Relaxed structures from a DFT study of interstitial N at the 1/2⟨110⟩ edge dislocation in Ni (Fm-3m)

They can include metastable forms and reference structures, such as a clean host or a free molecule. Learned potentials proposed many of the starting structures, and made any amorphous part.

The defect in the dipole's cell (NNi744, net moment 476 μB), relaxed in RPBE with the first 496 atoms held:
745
Lattice="39.1815 0 0 0.065 24.6281 2.177 0 0 8.7077" pbc="T T T"
Ni 5.108 1.244 0.644
Ni 7.734 1.296 0.631
Ni 10.379 1.299 0.629
Ni 13.014 1.258 0.639
Ni 28.683 6.847 0.636
Ni 23.668 6.92 0.636
Ni 26.174 6.865 0.636
Ni 31.193 6.863 0.636
Ni 33.701 6.915 0.635
Ni 21.172 7.009 0.636
Ni 36.202 7.001 0.634
Ni 18.698 7.128 0.649
Ni 38.684 7.111 0.64
Ni 20.858 0.911 0.698
Ni 36.464 0.9 0.699
Ni 18.248 1.038 0.679
Ni 39.068 1.021 0.682
Ni 2.495 1.144 0.663
Ni 15.633 1.165 0.658
Ni 1.95 7.242 0.672
Ni 16.267 7.271 0.694
Ni 4.35 7.377 0.751
Ni 13.881 7.39 0.792
Ni 6.726 7.414 0.866
Ni 9.112 7.386 0.933
Ni 11.504 7.396 0.901
Ni 17.029 3.124 1.344
Ni 3.725 3.226 1.322
Ni 14.4 3.247 1.309
Ni 6.372 3.305 1.284
Ni 9.052 3.316 1.261
Ni 11.738 3.307 1.273
Ni 22.227 2.881 1.39
Ni 35.106 2.874 1.392
Ni 19.637 2.994 1.37
Ni 37.691 2.981 1.375
Ni 1.107 3.103 1.352
Ni 24.971 8.947 1.364
Ni 32.411 8.943 1.363
Ni 22.498 9.021 1.375
Ni 34.887 9.013 1.372
Ni 20.04 9.131 1.393
Ni 37.35 9.117 1.386
Ni 0.614 9.246 1.412
Ni 17.6 9.268 1.424
Ni 3.046 9.382 1.454
Ni 15.171 9.404 1.471
Ni 5.475 9.473 1.51
Ni 12.743 9.474 1.529
Ni 0.458 15.472 1.48
Ni 17.768 15.489 1.479
Ni 2.919 15.581 1.495
Ni 15.308 15.595 1.495
Ni 5.393 15.655 1.505
Ni 7.874 15.692 1.512
Ni 10.355 15.694 1.513
Ni 12.835 15.663 1.506
Ni 7.901 9.487 1.557
Ni 10.321 9.48 1.565
Ni 7.706 5.32 1.839
Ni 10.4 5.315 1.826
Ni 4.979 5.29 1.928
Ni 13.115 5.297 1.888
Ni 18.449 5.08 2.047
Ni 2.304 5.186 2.016
Ni 15.824 5.208 1.991
Ni 26.131 4.813 2.101
Ni 28.675 4.793 2.104
Ni 31.219 4.811 2.102
Ni 23.583 4.872 2.093
Ni 33.765 4.868 2.095
Ni 21.026 4.964 2.076
Ni 36.318 4.956 2.081
Ni 38.884 5.065 2.058
Ni 21.322 11.14 2.126
Ni 36.073 11.129 2.122
Ni 38.519 11.255 2.146
Ni 6.521 23.87 2.143
Ni 9.123 23.899 2.14
Ni 11.729 23.88 2.143
Ni 18.88 11.273 2.152
Ni 1.777 11.389 2.175
Ni 16.441 11.41 2.183
Ni 4.22 11.498 2.208
Ni 13.998 11.509 2.219
Ni 6.668 11.551 2.242
Ni 1.602 17.592 2.234
Ni 16.632 17.608 2.233
Ni 4.101 17.68 2.233
Ni 6.608 17.737 2.232
Ni 11.627 17.743 2.233
Ni 14.134 17.693 2.233
Ni 9.118 17.758 2.233
Ni 19.539 23.582 2.188
Ni 37.903 23.568 2.189
Ni 1.325 23.69 2.171
Ni 16.931 23.709 2.169
Ni 3.924 23.797 2.155
Ni 14.329 23.814 2.152
Ni 9.111 11.559 2.261
Ni 11.552 11.55 2.251
Ni 1.19 1.083 2.85
Ni 16.941 1.103 2.846
Ni 3.801 1.199 2.83
Ni 14.324 1.217 2.825
Ni 6.419 1.277 2.813
Ni 9.055 1.302 2.806
Ni 11.7 1.285 2.81
Ni 29.938 6.85 2.813
Ni 24.92 6.888 2.813
Ni 27.428 6.852 2.813
Ni 32.447 6.885 2.813
Ni 22.418 6.961 2.812
Ni 34.953 6.954 2.812
Ni 19.931 7.065 2.817
Ni 37.446 7.053 2.812
Ni 0.732 7.174 2.829
Ni 17.476 7.196 2.843
Ni 19.554 0.973 2.865
Ni 37.765 0.959 2.868
Ni 3.156 7.313 2.882
Ni 15.07 7.342 2.914
Ni 0.512 13.399 2.909
Ni 17.709 13.417 2.911
Ni 2.961 13.516 2.931
Ni 15.26 13.531 2.935
Ni 5.305 19.762 2.947
Ni 7.85 19.805 2.942
Ni 10.393 19.809 2.942
Ni 12.938 19.773 2.947
Ni 5.539 7.412 2.986
Ni 12.693 7.405 3.028
Ni 5.42 13.593 2.951
Ni 7.882 13.627 2.967
Ni 10.342 13.628 2.97
Ni 12.802 13.6 2.956
Ni 0.195 19.583 2.977
Ni 18.051 19.599 2.978
Ni 2.755 19.685 2.958
Ni 15.489 19.701 2.958
Ni 7.917 7.398 3.088
Ni 10.31 7.385 3.107
Ni 7.709 3.316 3.446
Ni 10.396 3.313 3.439
Ni 38.988 3.041 3.541
Ni 18.335 3.058 3.535
Ni 2.413 3.166 3.515
Ni 15.718 3.189 3.505
Ni 5.044 3.275 3.48
Ni 13.074 3.287 3.467
Ni 23.733 8.979 3.546
Ni 33.65 8.973 3.544
Ni 23.518 2.835 3.574
Ni 33.817 2.83 3.576
Ni 20.934 2.935 3.558
Ni 36.397 2.925 3.561
Ni 21.267 9.072 3.56
Ni 36.121 9.061 3.555
Ni 18.818 9.197 3.583
Ni 38.576 9.179 3.574
Ni 1.832 9.315 3.608
Ni 16.385 9.34 3.623
Ni 18.992 15.424 3.644
Ni 38.416 15.409 3.645
Ni 3.975 21.765 3.647
Ni 6.55 21.832 3.638
Ni 11.697 21.841 3.638
Ni 14.274 21.78 3.647
Ni 9.123 21.859 3.636
Ni 4.26 9.437 3.658
Ni 13.957 9.45 3.677
Ni 6.689 9.487 3.714
Ni 9.111 9.482 3.743
Ni 11.531 9.481 3.729
Ni 1.686 15.53 3.666
Ni 16.54 15.546 3.665
Ni 4.155 15.623 3.677
Ni 14.072 15.634 3.678
Ni 6.633 15.678 3.686
Ni 9.115 15.697 3.69
Ni 11.595 15.683 3.687
Ni 1.394 21.666 3.663
Ni 16.857 21.684 3.663
Ni 9.055 5.318 4.001
Ni 11.751 5.312 4.023
Ni 6.346 5.315 4.052
Ni 14.48 5.262 4.12
Ni 19.742 5.019 4.241
Ni 37.598 5.008 4.248
Ni 0.997 5.125 4.218
Ni 17.145 5.144 4.201
Ni 3.63 5.245 4.156
Ni 24.858 4.838 4.275
Ni 27.404 4.798 4.28
Ni 29.947 4.797 4.28
Ni 32.491 4.835 4.277
Ni 22.306 4.915 4.263
Ni 35.04 4.909 4.266
Ni 20.1 11.204 4.315
Ni 37.297 11.19 4.31
Ni 0.557 11.322 4.337
Ni 17.661 11.343 4.344
Ni 2.625 23.747 4.339
Ni 5.222 23.839 4.325
Ni 15.63 23.765 4.337
Ni 7.821 23.89 4.318
Ni 10.426 23.895 4.318
Ni 13.029 23.852 4.323
Ni 2.998 11.449 4.368
Ni 5.444 11.532 4.402
Ni 12.774 11.536 4.413
Ni 15.22 11.467 4.377
Ni 7.89 11.559 4.431
Ni 10.331 11.557 4.436
Ni 0.359 17.538 4.409
Ni 2.849 17.64 4.411
Ni 17.874 17.554 4.407
Ni 5.354 17.713 4.409
Ni 12.881 17.723 4.41
Ni 15.385 17.654 4.41
Ni 7.863 17.752 4.409
Ni 10.373 17.755 4.41
Ni 18.234 23.647 4.355
Ni 39.206 23.63 4.357
Ni 18.248 1.038 5.032
Ni 39.068 1.021 5.036
Ni 2.495 1.144 5.017
Ni 5.109 1.244 4.998
Ni 15.633 1.165 5.012
Ni 7.734 1.296 4.985
Ni 10.379 1.299 4.983
Ni 13.014 1.258 4.993
Ni 28.683 6.847 4.99
Ni 23.668 6.92 4.989
Ni 26.174 6.865 4.99
Ni 31.193 6.863 4.99
Ni 33.701 6.915 4.989
Ni 21.172 7.009 4.99
Ni 36.202 7.001 4.988
Ni 18.698 7.128 5.003
Ni 38.684 7.111 4.994
Ni 1.95 7.242 5.026
Ni 16.267 7.271 5.048
Ni 20.858 0.911 5.052
Ni 36.464 0.9 5.053
Ni 4.35 7.376 5.105
Ni 13.881 7.39 5.146
Ni 18.93 13.349 5.075
Ni 38.473 13.333 5.073
Ni 1.735 13.461 5.097
Ni 16.486 13.479 5.1
Ni 4.189 13.56 5.118
Ni 6.651 13.615 5.137
Ni 9.112 13.63 5.148
Ni 11.572 13.618 5.142
Ni 14.032 13.571 5.123
Ni 1.477 19.636 5.143
Ni 4.031 19.727 5.128
Ni 14.212 19.741 5.128
Ni 16.768 19.653 5.144
Ni 6.578 19.788 5.12
Ni 9.122 19.812 5.119
Ni 11.665 19.796 5.121
Ni 6.726 7.414 5.22
Ni 9.112 7.386 5.287
Ni 11.504 7.395 5.255
Ni 6.372 3.305 5.638
Ni 9.051 3.316 5.615
Ni 11.738 3.307 5.626
Ni 22.227 2.881 5.744
Ni 35.106 2.874 5.746
Ni 19.637 2.994 5.724
Ni 37.691 2.981 5.728
Ni 1.107 3.103 5.706
Ni 17.029 3.124 5.698
Ni 3.725 3.226 5.675
Ni 14.4 3.247 5.663
Ni 24.971 8.947 5.717
Ni 32.411 8.943 5.716
Ni 22.498 9.021 5.729
Ni 34.887 9.013 5.726
Ni 20.04 9.131 5.746
Ni 37.35 9.117 5.739
Ni 0.614 9.246 5.765
Ni 17.6 9.268 5.778
Ni 3.046 9.382 5.808
Ni 15.171 9.404 5.825
Ni 0.458 15.472 5.834
Ni 17.768 15.489 5.833
Ni 2.919 15.581 5.849
Ni 15.308 15.595 5.849
Ni 0.1 21.609 5.85
Ni 18.153 21.625 5.85
Ni 2.686 21.719 5.832
Ni 15.564 21.736 5.831
Ni 5.263 21.803 5.819
Ni 12.985 21.815 5.818
Ni 7.837 21.851 5.813
Ni 10.41 21.855 5.814
Ni 5.475 9.473 5.864
Ni 7.901 9.487 5.911
Ni 10.321 9.48 5.919
Ni 12.743 9.474 5.883
Ni 5.393 15.655 5.858
Ni 7.874 15.692 5.866
Ni 10.355 15.694 5.867
Ni 12.835 15.663 5.86
Ni 7.706 5.32 6.193
Ni 10.4 5.315 6.18
Ni 13.115 5.297 6.241
Ni 15.824 5.208 6.345
Ni 4.98 5.29 6.282
Ni 23.583 4.872 6.447
Ni 33.765 4.868 6.449
Ni 21.026 4.964 6.43
Ni 36.318 4.956 6.435
Ni 18.449 5.08 6.401
Ni 38.884 5.065 6.412
Ni 2.304 5.186 6.37
Ni 26.131 4.813 6.455
Ni 28.675 4.793 6.458
Ni 31.219 4.811 6.456
Ni 21.322 11.14 6.479
Ni 36.073 11.129 6.476
Ni 18.88 11.273 6.506
Ni 38.519 11.255 6.5
Ni 1.777 11.389 6.529
Ni 16.441 11.41 6.537
Ni 19.539 23.582 6.542
Ni 37.903 23.568 6.542
Ni 1.325 23.69 6.525
Ni 16.931 23.709 6.523
Ni 3.924 23.797 6.508
Ni 14.329 23.814 6.506
Ni 6.521 23.87 6.497
Ni 9.123 23.899 6.494
Ni 11.729 23.88 6.496
Ni 4.22 11.498 6.562
Ni 13.998 11.509 6.572
Ni 6.668 11.551 6.596
Ni 9.111 11.559 6.614
Ni 11.552 11.55 6.605
Ni 1.602 17.592 6.588
Ni 16.632 17.608 6.587
Ni 4.101 17.68 6.587
Ni 6.608 17.737 6.586
Ni 11.627 17.743 6.587
Ni 14.134 17.693 6.587
Ni 9.118 17.758 6.587
Ni 19.554 0.973 7.219
Ni 37.765 0.959 7.222
Ni 1.19 1.083 7.204
Ni 16.941 1.103 7.2
Ni 3.801 1.199 7.184
Ni 14.324 1.217 7.179
Ni 6.419 1.277 7.167
Ni 9.056 1.302 7.16
Ni 11.699 1.285 7.164
Ni 29.938 6.85 7.167
Ni 24.92 6.888 7.167
Ni 27.428 6.852 7.167
Ni 32.447 6.885 7.167
Ni 22.418 6.961 7.166
Ni 34.953 6.954 7.166
Ni 19.931 7.065 7.171
Ni 37.446 7.053 7.167
Ni 0.732 7.174 7.183
Ni 17.476 7.196 7.197
Ni 3.156 7.313 7.236
Ni 15.07 7.342 7.268
Ni 5.539 7.412 7.34
Ni 0.512 13.399 7.263
Ni 17.709 13.417 7.265
Ni 2.961 13.516 7.285
Ni 15.26 13.531 7.289
Ni 5.42 13.593 7.305
Ni 7.882 13.627 7.321
Ni 10.342 13.628 7.324
Ni 12.802 13.6 7.31
Ni 0.195 19.583 7.331
Ni 18.051 19.599 7.332
Ni 2.755 19.685 7.312
Ni 15.489 19.701 7.312
Ni 5.305 19.762 7.3
Ni 7.85 19.805 7.296
Ni 10.393 19.809 7.296
Ni 12.938 19.773 7.301
Ni 7.917 7.398 7.442
Ni 12.694 7.405 7.382
Ni 10.31 7.385 7.461
Ni 5.044 3.275 7.834
Ni 7.709 3.316 7.8
Ni 10.396 3.314 7.793
Ni 13.074 3.287 7.821
Ni 23.518 2.835 7.928
Ni 33.817 2.83 7.93
Ni 20.934 2.935 7.912
Ni 36.397 2.925 7.915
Ni 38.988 3.041 7.895
Ni 18.335 3.058 7.889
Ni 2.413 3.167 7.869
Ni 15.718 3.19 7.859
Ni 23.733 8.979 7.9
Ni 33.65 8.973 7.898
Ni 21.267 9.072 7.914
Ni 36.121 9.061 7.909
Ni 18.818 9.197 7.937
Ni 38.576 9.179 7.928
Ni 1.832 9.315 7.962
Ni 16.385 9.34 7.977
Ni 4.26 9.437 8.012
Ni 13.957 9.45 8.031
Ni 18.992 15.424 7.998
Ni 38.416 15.409 7.999
Ni 1.686 15.53 8.02
Ni 16.54 15.546 8.019
Ni 4.155 15.623 8.031
Ni 14.072 15.634 8.032
Ni 6.633 15.678 8.04
Ni 9.115 15.697 8.045
Ni 11.595 15.683 8.042
Ni 1.394 21.666 8.017
Ni 16.857 21.684 8.016
Ni 3.975 21.765 8.001
Ni 6.55 21.832 7.992
Ni 11.697 21.841 7.992
Ni 14.274 21.78 8.001
Ni 9.123 21.859 7.99
Ni 6.689 9.487 8.068
Ni 9.111 9.482 8.098
Ni 11.531 9.481 8.083
Ni 6.346 5.315 8.406
Ni 9.054 5.318 8.355
Ni 11.751 5.312 8.377
Ni 3.63 5.245 8.51
Ni 14.48 5.262 8.474
Ni 24.858 4.838 8.629
Ni 27.404 4.798 8.634
Ni 29.947 4.797 8.635
Ni 32.491 4.835 8.631
Ni 22.306 4.915 8.617
Ni 35.04 4.909 8.62
Ni 19.742 5.019 8.595
Ni 37.598 5.008 8.602
Ni 0.997 5.125 8.572
Ni 17.145 5.144 8.556
Ni 20.1 11.204 8.669
Ni 37.297 11.19 8.664
Ni 0.557 11.322 8.691
Ni 17.661 11.343 8.698
Ni 2.998 11.449 8.722
Ni 15.22 11.467 8.731
Ni 18.234 23.647 8.709
Ni 39.206 23.63 8.711
Ni 2.625 23.747 8.694
Ni 5.222 23.839 8.679
Ni 15.63 23.765 8.691
Ni 7.821 23.89 8.672
Ni 10.426 23.895 8.672
Ni 13.029 23.852 8.677
Ni 5.444 11.532 8.757
Ni 12.774 11.536 8.767
Ni 7.89 11.559 8.785
Ni 10.331 11.557 8.79
Ni 0.359 17.538 8.763
Ni 2.85 17.64 8.765
Ni 17.874 17.554 8.761
Ni 5.354 17.713 8.763
Ni 12.881 17.723 8.764
Ni 15.385 17.654 8.764
Ni 7.863 17.752 8.763
Ni 10.373 17.755 8.764
Ni 18.93 13.349 9.429
Ni 38.473 13.333 9.427
Ni 1.735 13.461 9.452
Ni 16.486 13.479 9.454
Ni 4.189 13.56 9.472
Ni 6.651 13.615 9.491
Ni 9.112 13.63 9.502
Ni 11.572 13.618 9.496
Ni 14.032 13.571 9.477
Ni 1.477 19.636 9.497
Ni 4.031 19.727 9.482
Ni 14.212 19.741 9.482
Ni 16.768 19.653 9.498
Ni 6.578 19.788 9.475
Ni 9.121 19.812 9.473
Ni 11.665 19.796 9.475
Ni 0.1 21.609 10.204
Ni 18.153 21.625 10.204
Ni 2.686 21.719 10.186
Ni 15.564 21.736 10.185
Ni 5.263 21.803 10.173
Ni 12.985 21.815 10.173
Ni 7.837 21.851 10.168
Ni 10.41 21.855 10.168
Ni 26.061 0.731 0.717
Ni 28.664 0.703 0.718
Ni 31.266 0.729 0.717
Ni 23.456 0.809 0.713
Ni 33.868 0.802 0.713
Ni 24.808 2.798 1.401
Ni 27.383 2.751 1.404
Ni 29.955 2.75 1.405
Ni 32.528 2.795 1.402
Ni 27.449 8.907 1.359
Ni 29.93 8.905 1.359
Ni 25.063 15.121 1.354
Ni 32.341 15.113 1.358
Ni 22.637 15.217 1.409
Ni 34.768 15.209 1.411
Ni 37.197 15.343 1.453
Ni 20.21 15.355 1.452
Ni 31.123 17.146 2.041
Ni 26.282 17.157 2.032
Ni 28.704 17.206 1.973
Ni 23.773 11.04 2.105
Ni 26.234 10.982 2.088
Ni 28.695 10.963 2.081
Ni 31.157 10.978 2.088
Ni 33.619 11.033 2.103
Ni 23.929 17.225 2.105
Ni 33.476 17.219 2.114
Ni 35.866 17.348 2.193
Ni 21.543 17.357 2.188
Ni 19.107 17.493 2.224
Ni 38.307 17.478 2.226
Ni 27.401 23.303 2.222
Ni 30.052 23.301 2.221
Ni 24.754 23.372 2.223
Ni 32.694 23.366 2.222
Ni 22.146 23.462 2.206
Ni 35.3 23.453 2.206
Ni 27.478 13.034 2.8
Ni 29.919 13.031 2.801
Ni 25.032 13.066 2.82
Ni 32.367 13.06 2.821
Ni 27.362 0.709 2.894
Ni 29.966 0.708 2.895
Ni 24.759 0.763 2.892
Ni 32.567 0.759 2.893
Ni 35.166 0.848 2.883
Ni 22.157 0.856 2.883
Ni 34.813 13.143 2.852
Ni 22.587 13.151 2.852
Ni 20.149 13.28 2.884
Ni 37.253 13.266 2.882
Ni 20.628 19.479 3.01
Ni 36.804 19.467 3.006
Ni 23.259 19.36 3.074
Ni 34.182 19.352 3.063
Ni 25.974 19.291 3.189
Ni 31.472 19.284 3.178
Ni 28.722 19.302 3.273
Ni 26.209 8.922 3.538
Ni 28.69 8.903 3.535
Ni 31.171 8.919 3.537
Ni 26.281 15.105 3.516
Ni 28.701 15.112 3.494
Ni 31.123 15.098 3.519
Ni 28.669 2.744 3.582
Ni 26.096 2.769 3.58
Ni 31.241 2.767 3.581
Ni 23.852 15.162 3.559
Ni 33.552 15.155 3.562
Ni 21.426 15.285 3.61
Ni 35.98 15.275 3.611
Ni 24.682 21.333 3.74
Ni 32.762 21.328 3.736
Ni 22.054 21.438 3.711
Ni 35.386 21.43 3.708
Ni 19.448 21.565 3.685
Ni 37.988 21.55 3.684
Ni 27.362 21.287 3.757
Ni 30.087 21.283 3.756
Ni 27.501 17.207 4.135
Ni 29.905 17.2 4.14
Ni 25.123 17.188 4.231
Ni 32.282 17.179 4.241
Ni 25.003 11.006 4.272
Ni 27.464 10.97 4.259
Ni 29.926 10.968 4.26
Ni 32.389 11.001 4.271
Ni 22.546 11.085 4.291
Ni 34.848 11.076 4.289
Ni 22.747 17.285 4.331
Ni 34.66 17.28 4.338
Ni 20.333 17.427 4.388
Ni 37.079 17.415 4.391
Ni 26.079 23.327 4.397
Ni 28.727 23.297 4.395
Ni 31.372 23.324 4.396
Ni 23.454 23.407 4.392
Ni 33.994 23.4 4.391
Ni 20.841 23.521 4.375
Ni 36.602 23.51 4.374
Ni 26.254 13.044 4.984
Ni 28.699 13.03 4.973
Ni 31.144 13.038 4.985
Ni 23.808 13.102 5.012
Ni 33.592 13.094 5.013
Ni 21.367 13.212 5.045
Ni 36.034 13.202 5.044
Ni 26.06 0.732 5.071
Ni 28.664 0.701 5.072
Ni 31.267 0.729 5.071
Ni 23.459 0.805 5.065
Ni 33.866 0.799 5.065
Ni 21.935 19.417 5.212
Ni 35.502 19.408 5.205
Ni 19.334 19.54 5.168
Ni 38.096 19.526 5.166
Ni 24.6 19.316 5.292
Ni 32.846 19.309 5.279
Ni 27.344 19.287 5.393
Ni 30.101 19.282 5.387
Ni 27.449 8.907 5.712
Ni 29.931 8.905 5.712
Ni 25.064 15.125 5.711
Ni 27.489 15.104 5.674
Ni 29.914 15.1 5.676
Ni 32.34 15.117 5.715
Ni 24.808 2.798 5.754
Ni 27.383 2.751 5.759
Ni 29.954 2.75 5.759
Ni 32.528 2.795 5.756
Ni 22.639 15.219 5.763
Ni 34.766 15.211 5.766
Ni 37.196 15.343 5.807
Ni 20.211 15.356 5.806
Ni 26.017 21.301 5.922
Ni 28.725 21.285 5.932
Ni 31.431 21.296 5.919
Ni 23.367 21.38 5.903
Ni 34.075 21.373 5.899
Ni 20.749 21.501 5.874
Ni 36.688 21.489 5.872
Ni 26.315 17.188 6.342
Ni 28.703 17.195 6.251
Ni 31.09 17.177 6.35
Ni 26.232 10.979 6.441
Ni 28.695 10.961 6.434
Ni 31.158 10.975 6.441
Ni 23.772 11.038 6.458
Ni 33.62 11.031 6.456
Ni 23.942 17.226 6.461
Ni 33.463 17.22 6.47
Ni 35.862 17.349 6.546
Ni 21.548 17.357 6.542
Ni 19.109 17.493 6.577
Ni 38.305 17.478 6.58
Ni 27.401 23.305 6.573
Ni 30.052 23.303 6.572
Ni 24.767 23.36 6.572
Ni 32.683 23.356 6.571
Ni 22.148 23.46 6.56
Ni 35.298 23.452 6.559
Ni 27.474 13.025 7.149
Ni 29.924 13.022 7.15
Ni 27.364 0.709 7.248
Ni 29.965 0.708 7.249
Ni 24.758 0.766 7.246
Ni 32.568 0.762 7.247
Ni 35.166 0.849 7.237
Ni 22.157 0.857 7.236
Ni 25.026 13.058 7.171
Ni 32.373 13.051 7.172
Ni 34.814 13.142 7.206
Ni 22.586 13.151 7.206
Ni 20.148 13.28 7.237
Ni 37.253 13.266 7.236
Ni 23.255 19.362 7.427
Ni 34.186 19.354 7.416
Ni 20.628 19.479 7.363
Ni 36.805 19.467 7.359
Ni 25.907 19.299 7.489
Ni 28.724 19.315 7.538
Ni 31.539 19.29 7.479
Ni 28.701 15.064 7.837
Ni 28.669 2.745 7.936
Ni 26.096 2.769 7.934
Ni 31.241 2.767 7.935
Ni 26.208 8.92 7.892
Ni 28.69 8.901 7.888
Ni 31.172 8.917 7.891
Ni 26.27 15.092 7.86
Ni 31.134 15.083 7.863
Ni 23.85 15.162 7.914
Ni 33.555 15.155 7.917
Ni 21.425 15.285 7.963
Ni 35.981 15.276 7.965
Ni 19.448 21.565 8.038
Ni 37.988 21.55 8.038
Ni 24.682 21.34 8.098
Ni 27.341 21.308 8.104
Ni 30.109 21.304 8.102
Ni 32.763 21.335 8.095
Ni 22.053 21.439 8.064
Ni 35.387 21.431 8.062
Ni 27.477 17.141 8.466
Ni 29.931 17.128 8.47
Ni 25.002 11.004 8.626
Ni 27.463 10.965 8.613
Ni 29.926 10.963 8.613
Ni 32.389 10.999 8.626
Ni 22.545 11.085 8.645
Ni 34.848 11.076 8.643
Ni 25.123 17.191 8.586
Ni 32.283 17.181 8.596
Ni 22.747 17.287 8.683
Ni 34.66 17.281 8.69
Ni 20.333 17.427 8.741
Ni 37.079 17.415 8.744
Ni 23.452 23.409 8.744
Ni 33.996 23.403 8.743
Ni 20.841 23.521 8.728
Ni 36.603 23.51 8.728
Ni 26.075 23.332 8.756
Ni 28.727 23.291 8.751
Ni 31.376 23.329 8.755
N 28.714 18.366 9.164
Ni 26.253 13.04 9.336
Ni 28.699 13.018 9.326
Ni 31.145 13.034 9.337
Ni 23.807 13.099 9.366
Ni 33.592 13.092 9.367
Ni 21.367 13.212 9.399
Ni 36.034 13.201 9.398
Ni 19.333 19.54 9.522
Ni 38.096 19.526 9.52
Ni 32.849 19.312 9.644
Ni 21.931 19.417 9.566
Ni 35.505 19.408 9.559
Ni 24.596 19.319 9.656
Ni 27.221 19.308 9.737
Ni 30.22 19.299 9.728
Ni 27.489 15.085 10.029
Ni 29.914 15.079 10.031
Ni 20.748 21.501 10.228
Ni 36.69 21.49 10.226
Ni 25.996 21.326 10.296
Ni 28.725 21.288 10.298
Ni 31.449 21.318 10.292
Ni 23.361 21.382 10.257
Ni 34.08 21.376 10.253
